Relaxed structures: P42/mnm CrO2(110) on P63/mmc PdTe(10-10)

4 cells of CrO2(110) on 3 of PdTe(10-10), with [001] along [0001]; the film is strained by +0.4% and −2.1% in the plane and +0.9% along its normal. The learned potential PET-MAD placed the film on the substrate, for up to three pairs of terminations. DFT then relaxed up to 6 Å on each side of the interface, with the rest of the substrate held and the rest of the film rigid, and the same atoms of each slab alone.

The interface (32 Cr, 64 O, 24 Pd and 24 Te atoms), relaxed in r2SCAN+rVV10:
144
Lattice="0 5.7084 0 -12.5102 0 0 0 0 40.32" pbc="T T F"
Te -12.503 1.414 6.832
Te -8.333 1.414 6.832
Te -4.163 1.414 6.832
Pd -10.42 0.009 8.036
Pd -6.25 0.009 8.036
Pd -2.08 0.009 8.036
Pd -10.418 2.82 8.031
Pd -6.248 2.82 8.031
Pd -2.078 2.82 8.031
Te -12.505 4.269 9.05
Te -8.335 4.269 9.05
Te -4.165 4.269 9.05
Te -10.424 1.422 10.428
Te -6.254 1.422 10.428
Te -2.084 1.422 10.428
Pd -8.341 2.861 11.559
Pd -4.171 2.861 11.559
Pd -0.001 2.861 11.559
Pd -8.34 5.695 11.556
Pd -4.17 5.695 11.556
Pd 0 5.695 11.556
Te -10.425 4.281 12.754
Te -6.255 4.281 12.754
Te -2.085 4.281 12.754
Te -8.34 1.427 13.958
Te -4.17 1.427 13.958
Te 0 1.427 13.958
Pd -10.424 0.006 15.129
Pd -10.424 2.851 15.128
Pd -6.222 0.009 15.192
Pd -2.117 0.009 15.192
Pd -6.226 2.845 15.194
Pd -2.113 2.845 15.193
Te -0.021 4.284 16.248
Te -8.316 4.284 16.251
Te -4.169 4.277 16.377
Te -10.424 1.439 17.581
Te -6.188 1.433 17.683
Te -2.146 1.433 17.682
Pd -8.295 0.019 18.624
Pd -0.038 0.019 18.623
Pd -8.286 2.858 18.633
Pd -0.047 2.858 18.632
Pd -4.167 2.872 18.802
Pd -4.167 5.698 18.783
Te -10.425 4.293 19.611
Te -6.347 4.303 19.896
Te -1.984 4.302 19.896
O -10.444 4.321 21.527
O -10.442 1.471 21.606
O -4.188 1.496 21.554
O -4.189 4.309 21.602
O -12.37 0.06 22.722
O -8.515 0.059 22.72
O -12.371 2.878 22.725
O -8.514 2.879 22.724
Cr -4.187 2.85 22.716
Cr -10.443 0.101 22.8
O -6.102 0.073 22.765
Cr -4.187 0.061 22.785
O -2.273 0.074 22.765
Cr -10.443 2.838 22.804
O -6.104 2.869 22.76
O -2.271 2.869 22.76
Cr -7.307 4.325 22.945
Cr -1.068 4.325 22.942
Cr -7.316 1.469 23.019
Cr -1.059 1.469 23.02
O -10.442 4.323 24.029
O -4.187 4.307 24.043
O -10.442 1.468 24.078
O -4.188 1.472 24.064
O -7.323 4.325 24.742
O -1.052 4.325 24.742
O -7.326 1.47 24.756
O -1.049 1.47 24.757
Cr -10.442 4.324 25.94
Cr -4.187 4.323 25.925
O -11.681 0.04 25.975
O -9.204 0.04 25.975
Cr -7.316 0.035 26.023
O -5.427 0.042 25.967
O -2.947 0.042 25.967
Cr -1.058 0.034 26.023
Cr -10.442 1.47 25.989
Cr -4.187 1.47 25.956
O -11.681 2.899 25.974
O -9.204 2.899 25.974
Cr -7.315 2.905 26.022
O -5.428 2.897 25.971
O -2.947 2.897 25.971
Cr -1.06 2.905 26.022
O -7.315 1.47 27.22
O -1.06 1.47 27.22
O -7.315 4.324 27.22
O -1.06 4.324 27.22
O -10.442 1.47 27.882
O -4.187 1.47 27.882
O -10.442 4.324 27.882
O -4.187 4.324 27.882
O -12.335 0.043 29.123
Cr -10.442 0.043 29.123
O -8.549 0.043 29.123
O -6.08 0.043 29.123
Cr -4.187 0.043 29.123
O -2.294 0.043 29.123
Cr -7.315 1.47 29.123
Cr -1.06 1.47 29.123
O -12.335 2.897 29.123
Cr -10.442 2.897 29.123
O -8.549 2.897 29.123
O -6.08 2.897 29.123
Cr -4.187 2.897 29.123
O -2.294 2.897 29.123
Cr -7.315 4.324 29.123
Cr -1.06 4.324 29.123
O -10.442 1.47 30.365
O -4.187 1.47 30.365
O -10.442 4.324 30.365
O -4.187 4.324 30.365
O -7.315 1.47 31.027
O -1.06 1.47 31.027
O -7.315 4.324 31.027
O -1.06 4.324 31.027
O -11.677 0.043 32.268
O -9.208 0.043 32.268
Cr -7.315 0.043 32.268
O -5.422 0.043 32.268
O -2.953 0.043 32.268
Cr -1.06 0.043 32.268
Cr -10.442 1.47 32.268
Cr -4.187 1.47 32.268
O -11.677 2.897 32.268
O -9.208 2.897 32.268
Cr -7.315 2.897 32.268
O -5.422 2.897 32.268
O -2.953 2.897 32.268
Cr -1.06 2.897 32.268
Cr -10.442 4.324 32.268
Cr -4.187 4.324 32.268
O -7.315 1.47 33.509
O -1.06 1.47 33.509
O -7.315 4.324 33.509
O -1.06 4.324 33.509

The strained slab of P42/mnm CrO2(110) alone (32 Cr and 64 O atoms), relaxed in r2SCAN+rVV10:
96
Lattice="0 5.7084 0 -12.5102 0 0 0 0 25.6" pbc="T T F"
O -10.439 1.49 6.904
O -4.184 1.49 6.904
O -10.439 4.344 6.904
O -4.184 4.344 6.904
Cr -10.44 0.05 7.96
Cr -4.185 0.05 7.96
O -12.37 0.057 7.984
O -8.509 0.057 7.985
O -6.115 0.057 7.984
O -2.254 0.057 7.985
O -12.37 2.912 7.984
Cr -10.44 2.904 7.96
O -8.509 2.911 7.985
O -6.115 2.911 7.984
Cr -4.185 2.904 7.96
O -2.254 2.912 7.985
Cr -7.312 1.485 8.247
Cr -1.057 1.485 8.247
Cr -7.312 4.339 8.247
Cr -1.057 4.339 8.247
O -10.439 1.476 9.31
O -4.184 1.475 9.31
O -10.439 4.33 9.31
O -4.184 4.33 9.31
O -7.312 1.481 10.001
O -1.057 1.481 10.001
O -7.312 4.335 10.001
O -1.057 4.335 10.001
O -11.678 0.052 11.222
O -9.201 0.052 11.222
O -5.423 0.052 11.222
O -2.946 0.052 11.222
Cr -10.44 1.481 11.184
Cr -4.184 1.481 11.184
O -11.678 2.907 11.222
O -9.201 2.907 11.222
O -5.423 2.907 11.222
O -2.946 2.907 11.222
Cr -10.44 4.335 11.184
Cr -4.184 4.335 11.184
Cr -7.312 0.053 11.278
Cr -1.057 0.053 11.278
Cr -7.312 2.907 11.278
Cr -1.057 2.907 11.278
O -7.312 1.479 12.469
O -1.057 1.479 12.469
O -7.312 4.334 12.469
O -1.057 4.334 12.469
O -10.44 1.479 13.131
O -4.184 1.479 13.131
O -10.44 4.334 13.131
O -4.184 4.334 13.131
O -12.332 0.052 14.372
Cr -10.44 0.052 14.372
O -8.547 0.052 14.372
O -6.077 0.052 14.372
Cr -4.184 0.052 14.372
O -2.292 0.052 14.372
Cr -7.312 1.479 14.372
Cr -1.057 1.479 14.372
O -12.332 2.907 14.372
Cr -10.44 2.907 14.372
O -8.547 2.907 14.372
O -6.077 2.907 14.372
Cr -4.184 2.907 14.372
O -2.292 2.907 14.372
Cr -7.312 4.334 14.372
Cr -1.057 4.334 14.372
O -10.44 1.479 15.614
O -4.184 1.479 15.614
O -10.44 4.334 15.614
O -4.184 4.334 15.614
O -7.312 1.479 16.275
O -1.057 1.479 16.275
O -7.312 4.334 16.275
O -1.057 4.334 16.275
O -11.674 0.052 17.517
O -9.205 0.052 17.517
Cr -7.312 0.052 17.517
O -5.419 0.052 17.517
O -2.95 0.052 17.517
Cr -1.057 0.052 17.517
Cr -10.44 1.479 17.517
Cr -4.184 1.479 17.517
O -11.674 2.907 17.517
O -9.205 2.907 17.517
Cr -7.312 2.907 17.517
O -5.419 2.907 17.517
O -2.95 2.907 17.517
Cr -1.057 2.907 17.517
Cr -10.44 4.334 17.517
Cr -4.184 4.334 17.517
O -7.312 1.479 18.758
O -1.057 1.479 18.758
O -7.312 4.334 18.758
O -1.057 4.334 18.758
